Relaxed crystal structures

Zn2SnO4 (Imma), relaxed in r2SCANh:
{"group": "Imma", "cell": {"a": 5.982, "b": 6.215, "c": 8.65}, "sites": [["Zn", "4c", 0.25, 0.25, 0.25], ["Zn", "4e", 0, 0.25, 0.6406], ["Sn", "4a", 0, 0, 0], ["O", "8h", 0, 0.0166, 0.2344], ["O", "8i", 0.2326, 0.25, 0.0008]]}

Zn15Sn8RuO32 (C2/m), relaxed in r2SCANh:
{"group": "C2/m", "cell": {"a": 11.989, "b": 12.455, "c": 8.652, "beta": 89.86}, "sites": [["Ru", "2a", 0, 0, 0], ["Zn", "2b", 0, 0.5, 0], ["Zn", "4i", 0.2511, 0, 0.0009], ["Zn", "4h", 0, 0.2503, 0.5], ["Zn", "4f", 0.25, 0.25, 0.5], ["Zn", "4i", 0.8744, 0, 0.3883], ["Zn", "4i", 0.3753, 0, 0.3907], ["Zn", "8j", 0.876, 0.2505, 0.1106], ["Sn", "8j", 0.1262, 0.1254, 0.2516], ["Sn", "8j", 0.6252, 0.1249, 0.2499], ["O", "8j", 0.1258, 0.1175, 0.0163], ["O", "8j", 0.6249, 0.1168, 0.0152], ["O", "8j", 0.1247, 0.1328, 0.4857], ["O", "8j", 0.6252, 0.1334, 0.4845], ["O", "4i", 0.0096, 0, 0.2459], ["O", "4i", 0.5091, 0, 0.2492], ["O", "4i", 0.2418, 0, 0.2489], ["O", "4i", 0.7413, 0, 0.2479], ["O", "8j", 0.0093, 0.2499, 0.2514], ["O", "8j", 0.2417, 0.2503, 0.2511]]}

Zn15PtSn8O32 (C2/m), relaxed in r2SCANh:
{"group": "C2/m", "cell": {"a": 11.925, "b": 12.394, "c": 8.796, "beta": 89.7}, "sites": [["Pt", "2a", 0, 0, 0], ["Zn", "2b", 0, 0.5, 0], ["Zn", "4i", 0.2534, 0, 0.0055], ["Zn", "4h", 0, 0.2527, 0.5], ["Zn", "4f", 0.25, 0.25, 0.5], ["Zn", "4i", 0.8711, 0, 0.4013], ["Zn", "4i", 0.377, 0, 0.3918], ["Zn", "8j", 0.8762, 0.2499, 0.1095], ["Sn", "8j", 0.1237, 0.1241, 0.2573], ["Sn", "8j", 0.626, 0.125, 0.2488], ["O", "8j", 0.1224, 0.1149, 0.022], ["O", "8j", 0.6254, 0.1178, 0.0167], ["O", "8j", 0.1303, 0.1401, 0.4877], ["O", "8j", 0.6236, 0.1308, 0.4797], ["O", "4i", 0.0176, 0, 0.3042], ["O", "4i", 0.5083, 0, 0.2453], ["O", "4i", 0.243, 0, 0.2491], ["O", "4i", 0.7429, 0, 0.2463], ["O", "8j", 0.0081, 0.25, 0.2508], ["O", "8j", 0.241, 0.2491, 0.2456]]}

Zn15PtSn8O32 (C2/m), no spin, relaxed in r2SCANh:
{"group": "C2/m", "cell": {"a": 11.922, "b": 12.392, "c": 10.597, "beta": 123.91}, "sites": [["Pt", "2a", 0, 0, 0], ["Zn", "2b", 0, 0.5, 0], ["Zn", "4i", 0.2566, 0, 0.0067], ["Zn", "4h", 0, 0.2467, 0.5], ["Zn", "4f", 0.25, 0.25, 0.5], ["Zn", "4i", 0.0688, 0, 0.3982], ["Zn", "4i", 0.5752, 0, 0.3948], ["Zn", "8j", 0.9311, 0.2491, 0.1095], ["Sn", "8j", 0.2542, 0.1236, 0.2593], ["Sn", "8j", 0.7489, 0.1255, 0.2471], ["O", "8j", 0.1342, 0.1148, 0.0232], ["O", "8j", 0.6328, 0.1178, 0.0156], ["O", "8j", 0.3735, 0.1384, 0.4908], ["O", "8j", 0.8651, 0.1329, 0.4772], ["O", "4i", 0.1689, 0, 0.3035], ["O", "4i", 0.6319, 0, 0.2464], ["O", "4i", 0.3684, 0, 0.25], ["O", "4i", 0.8653, 0, 0.2452], ["O", "8j", 0.1336, 0.2488, 0.2508], ["O", "8j", 0.364, 0.2494, 0.2457]]}

Zn15Sn8GeO32 (C2/m), relaxed in r2SCANh:
{"group": "C2/m", "cell": {"a": 12.01, "b": 12.467, "c": 8.705, "beta": 90.31}, "sites": [["Zn", "2a", 0, 0, 0], ["Zn", "4f", 0.25, 0.25, 0.5], ["Zn", "4h", 0, 0.2492, 0.5], ["Zn", "4i", 0.1232, 0, 0.3925], ["Zn", "4i", 0.2461, 0, 0.0036], ["Zn", "4i", 0.3736, 0, 0.6074], ["Zn", "8j", 0.1251, 0.2478, 0.1104], ["Sn", "8j", 0.1253, 0.1248, 0.75], ["Sn", "8j", 0.128, 0.374, 0.7459], ["Ge", "2b", 0, 0.5, 0], ["O", "4i", 0.0093, 0, 0.7501], ["O", "4i", 0.2416, 0, 0.7519], ["O", "4i", 0.2571, 0, 0.2512], ["O", "4i", 0.4874, 0, 0.261], ["O", "8j", 0.0097, 0.2505, 0.7492], ["O", "8j", 0.1235, 0.1162, 0.9834], ["O", "8j", 0.1244, 0.1329, 0.5167], ["O", "8j", 0.126, 0.3654, 0.5136], ["O", "8j", 0.1331, 0.3782, 0.9798], ["O", "8j", 0.2425, 0.2487, 0.7462]]}

Zn16Sn7TeO32 (C2/m), relaxed in r2SCANh:
{"group": "C2/m", "cell": {"a": 12.491, "b": 11.998, "c": 8.665, "beta": 90.08}, "sites": [["Zn", "4i", 0.1241, 0, 0.6398], ["Zn", "4i", 0.3736, 0, 0.3622], ["Zn", "8j", 0.1245, 0.125, 0.2506], ["Zn", "8j", 0.1261, 0.2484, 0.8578], ["Zn", "8j", 0.1267, 0.3748, 0.2522], ["Sn", "2a", 0, 0, 0], ["Sn", "4f", 0.25, 0.25, 0.5], ["Sn", "4h", 0, 0.2503, 0.5], ["Sn", "4i", 0.2472, 0, 0.9998], ["Te", "2b", 0, 0.5, 0], ["O", "4i", 0.0085, 0, 0.2347], ["O", "4i", 0.2413, 0, 0.2345], ["O", "4i", 0.2572, 0, 0.7654], ["O", "4i", 0.4902, 0, 0.755], ["O", "8j", 0.008, 0.2504, 0.2656], ["O", "8j", 0.1237, 0.116, 0.0009], ["O", "8j", 0.1247, 0.1341, 0.4993], ["O", "8j", 0.1256, 0.3655, 0.4992], ["O", "8j", 0.1315, 0.3804, 0.0017], ["O", "8j", 0.2412, 0.2498, 0.2664]]}

Zn15PdSn8O32 (C2/m), relaxed in r2SCANh:
{"group": "C2/m", "cell": {"a": 11.92, "b": 12.394, "c": 8.777, "beta": 89.72}, "sites": [["Pd", "2a", 0, 0, 0], ["Zn", "2b", 0, 0.5, 0], ["Zn", "4i", 0.2522, 0, 0.0041], ["Zn", "4h", 0, 0.2521, 0.5], ["Zn", "4f", 0.25, 0.25, 0.5], ["Zn", "4i", 0.8717, 0, 0.3992], ["Zn", "4i", 0.3766, 0, 0.3917], ["Zn", "8j", 0.8762, 0.2497, 0.109], ["Sn", "8j", 0.1242, 0.1243, 0.2558], ["Sn", "8j", 0.6258, 0.125, 0.249], ["O", "8j", 0.1228, 0.1154, 0.0212], ["O", "8j", 0.6254, 0.1176, 0.0167], ["O", "8j", 0.1292, 0.1385, 0.4868], ["O", "8j", 0.624, 0.1313, 0.4804], ["O", "4i", 0.0152, 0, 0.2912], ["O", "4i", 0.5083, 0, 0.2461], ["O", "4i", 0.2431, 0, 0.2491], ["O", "4i", 0.7428, 0, 0.2465], ["O", "8j", 0.0082, 0.25, 0.251], ["O", "8j", 0.2414, 0.2494, 0.2469]]}

Zn16Sn8O31Se (Cm), relaxed in r2SCANh:
{"group": "Cm", "cell": {"a": 12.532, "b": 12.069, "c": 8.714, "beta": 90.22}, "sites": [["Sn", "2a", 0, 0, 0.988], ["Sn", "2a", 0.4992, 0, 0.0004], ["Sn", "2a", 0.2516, 0, -0.0052], ["Sn", "2a", 0.7482, 0, 0.0008], ["Sn", "4b", -0.0015, 0.2492, 0.5008], ["Sn", "4b", 0.2476, 0.2475, 0.5062], ["Zn", "4b", 0.138, 0.1372, 0.2352], ["Zn", "4b", 0.871, 0.1276, 0.7537], ["Zn", "4b", 0.6198, 0.1229, 0.2536], ["Zn", "4b", 0.3755, 0.1249, 0.7501], ["Zn", "2a", 0.1251, 0, 0.6397], ["Zn", "2a", 0.837, 0, 0.3951], ["Zn", "2a", 0.6221, 0, 0.6435], ["Zn", "2a", 0.3749, 0, 0.3604], ["Zn", "4b", 0.3767, 0.251, 0.1395], ["Zn", "4b", 0.6239, 0.2478, 0.8571], ["Se", "2a", 0.0029, 0, 0.2726], ["O", "2a", 0.9895, 0, 0.7601], ["O", "2a", 0.505, 0, 0.2333], ["O", "2a", 0.4906, 0, 0.7671], ["O", "2a", 0.2467, 0, 0.2273], ["O", "2a", 0.7557, 0, 0.7668], ["O", "2a", 0.7307, 0, 0.2352], ["O", "2a", 0.2593, 0, 0.763], ["O", "4b", 0.0078, 0.2562, 0.2681], ["O", "4b", 0.9904, 0.2508, 0.7342], ["O", "4b", 0.2444, 0.2538, 0.2695], ["O", "4b", 0.7574, 0.2518, 0.7389], ["O", "4b", 0.1269, 0.1164, 0.9939], ["O", "4b", 0.8719, 0.1164, 0.995], ["O", "4b", 0.6238, 0.1156, 0.0011], ["O", "4b", 0.3755, 0.1166, 0.9977], ["O", "4b", 0.1246, 0.137, 0.5084], ["O", "4b", 0.8686, 0.1371, 0.5121], ["O", "4b", 0.6244, 0.134, 0.5018], ["O", "4b", 0.3741, 0.1341, 0.5018]]}

Zn16PdSn7O32 (C2/m), relaxed in r2SCANh:
{"group": "C2/m", "cell": {"a": 12.369, "b": 11.938, "c": 8.653, "beta": 90}, "sites": [["Pd", "2a", 0, 0, 0], ["Sn", "2b", 0, 0.5, 0], ["Sn", "4i", 0.2479, 0, 0], ["Sn", "4h", 0, 0.2504, 0.5], ["Sn", "4f", 0.25, 0.25, 0.5], ["Zn", "8j", 0.123, 0.1246, 0.2483], ["Zn", "8j", 0.6255, 0.1249, 0.2496], ["Zn", "4i", 0.1246, 0, 0.6427], ["Zn", "4i", 0.6258, 0, 0.6414], ["Zn", "8j", 0.3765, 0.2512, 0.1406], ["O", "4i", 0.0079, 0, 0.231], ["O", "4i", 0.5081, 0, 0.2338], ["O", "4i", 0.2407, 0, 0.2339], ["O", "4i", 0.7418, 0, 0.2339], ["O", "8j", 0.0087, 0.2507, 0.266], ["O", "8j", 0.2421, 0.2498, 0.2648], ["O", "8j", 0.12, 0.1138, 0.0003], ["O", "8j", 0.6261, 0.1168, 0.0006], ["O", "8j", 0.1247, 0.1333, 0.4993], ["O", "8j", 0.6252, 0.1332, 0.499]]}

PbZn16Sn7O32 (C2/m), relaxed in r2SCANh:
{"group": "C2/m", "cell": {"a": 12.484, "b": 11.993, "c": 8.653, "beta": 90}, "sites": [["Pb", "2a", 0, 0, 0], ["Sn", "2b", 0, 0.5, 0], ["Sn", "4i", 0.2519, 0, 0.0004], ["Sn", "4h", 0, 0.2494, 0.5], ["Sn", "4f", 0.25, 0.25, 0.5], ["Zn", "8j", 0.1268, 0.1255, 0.2506], ["Zn", "8j", 0.6245, 0.1251, 0.2503], ["Zn", "4i", 0.1268, 0, 0.6385], ["Zn", "4i", 0.6242, 0, 0.6396], ["Zn", "8j", 0.3743, 0.2487, 0.1414], ["O", "4i", 0.0099, 0, 0.2434], ["O", "4i", 0.5085, 0, 0.2349], ["O", "4i", 0.2428, 0, 0.2352], ["O", "4i", 0.7413, 0, 0.2347], ["O", "8j", 0.0081, 0.2495, 0.2654], ["O", "8j", 0.2416, 0.2504, 0.2664], ["O", "8j", 0.1317, 0.1201, 0.0027], ["O", "8j", 0.6239, 0.1159, 0.0009], ["O", "8j", 0.1254, 0.1342, 0.4991], ["O", "8j", 0.6247, 0.1343, 0.4992]]}

Zn15PdSn8O32 (C2/m), relaxed in HSEsol:
{"group": "C2/m", "cell": {"a": 11.857, "b": 12.327, "c": 8.726, "beta": 89.73}, "sites": [["Pd", "2a", 0, 0, 0], ["Zn", "2b", 0, 0.5, 0], ["Zn", "4i", 0.2521, 0, 0.0039], ["Zn", "4h", 0, 0.2519, 0.5], ["Zn", "4f", 0.25, 0.25, 0.5], ["Zn", "4i", 0.8718, 0, 0.3992], ["Zn", "4i", 0.3765, 0, 0.3916], ["Zn", "8j", 0.8763, 0.2495, 0.1089], ["Sn", "8j", 0.1242, 0.1243, 0.2556], ["Sn", "8j", 0.6258, 0.125, 0.249], ["O", "8j", 0.1221, 0.1148, 0.021], ["O", "8j", 0.6254, 0.1176, 0.0167], ["O", "8j", 0.1292, 0.1384, 0.4867], ["O", "8j", 0.624, 0.1314, 0.4806], ["O", "4i", 0.0152, 0, 0.291], ["O", "4i", 0.5084, 0, 0.2461], ["O", "4i", 0.243, 0, 0.2488], ["O", "4i", 0.7427, 0, 0.2466], ["O", "8j", 0.0083, 0.25, 0.251], ["O", "8j", 0.2414, 0.2494, 0.2468]]}

Zn15PdSn8O32 (P-1), relaxed in r2SCANh:
{"group": "P-1", "cell": {"a": 8.74, "b": 8.596, "c": 8.635, "alpha": 90.16, "beta": 89.8, "gamma": 92.13}, "sites": [["Pd", "1a", 0, 0, 0], ["Zn", "1e", 0.5, 0.5, 0], ["Zn", "2i", 0.2553, 0.2476, -0.0002], ["Zn", "2i", 0.7498, 0.2487, 0.4988], ["Zn", "1g", 0, 0.5, 0.5], ["Zn", "1f", 0.5, 0, 0.5], ["Zn", "2i", 0.8746, 0.8738, 0.389], ["Zn", "2i", 0.3746, 0.3768, 0.3915], ["Zn", "2i", 0.6142, 0.1269, 0.1121], ["Zn", "2i", 0.1278, 0.6264, 0.1117], ["Sn", "2i", 0.0012, 0.2506, 0.251], ["Sn", "2i", 0.2561, 0.0014, 0.2494], ["Sn", "2i", 0.5005, 0.7483, 0.2522], ["Sn", "2i", 0.7509, 0.4992, 0.2491], ["O", "2i", 0.0083, 0.2369, 0.0137], ["O", "2i", 0.2886, 0.0184, 0.0223], ["O", "2i", 0.5042, 0.7316, 0.018], ["O", "2i", 0.7463, 0.5107, 0.0149], ["O", "2i", 0.9908, 0.2562, 0.4851], ["O", "2i", 0.255, 0.9927, 0.4841], ["O", "2i", 0.49, 0.7549, 0.4867], ["O", "2i", 0.7617, 0.4917, 0.4841], ["O", "2i", 0.0136, 0.0068, 0.2433], ["O", "2i", 0.5122, 0.5065, 0.2517], ["O", "2i", 0.2388, 0.2438, 0.2506], ["O", "2i", 0.7402, 0.7413, 0.2497], ["O", "2i", 0.7618, 0.2572, 0.2489], ["O", "2i", 0.2608, 0.7585, 0.2519], ["O", "2i", 0.9909, 0.4914, 0.2491], ["O", "2i", 0.4953, 0.9901, 0.2628]]}

Zn15PdSn8O32 (Cmm2), relaxed in r2SCANh:
{"group": "Cmm2", "cell": {"a": 12.089, "b": 12.455, "c": 8.641}, "sites": [["Pd", "2a", 0, 0, 0.6353], ["Zn", "2b", 0, 0.5, 0.6423], ["Zn", "4e", 0, 0.2494, 0.3603], ["Zn", "4c", 0.25, 0.25, 0.1393], ["Zn", "4d", 0.2498, 0, 0.8595], ["Zn", "4d", 0.128, 0, 0.2496], ["Zn", "4d", 0.3761, 0, 0.2485], ["Zn", "8f", 0.1262, 0.2502, 0.7517], ["Sn", "4e", 0, 0.1253, 0.0042], ["Sn", "4e", 0, 0.3749, 0], ["Sn", "8f", 0.2556, 0.1257, 0.4984], ["O", "4e", 0, 0.115, 0.2378], ["O", "4e", 0, 0.3828, 0.2346], ["O", "4e", 0, 0.1396, 0.7706], ["O", "4e", 0, 0.3662, 0.7657], ["O", "8f", 0.251, 0.1335, 0.7341], ["O", "8f", 0.2525, 0.1171, 0.2632], ["O", "4d", 0.1154, 0, 0.0007], ["O", "4d", 0.3846, 0, -0.0002], ["O", "4d", 0.1468, 0, 0.4927], ["O", "4d", 0.3705, 0, 0.4982], ["O", "8f", 0.1156, 0.2499, 1.0011], ["O", "8f", 0.1342, 0.2473, 0.5004]]}
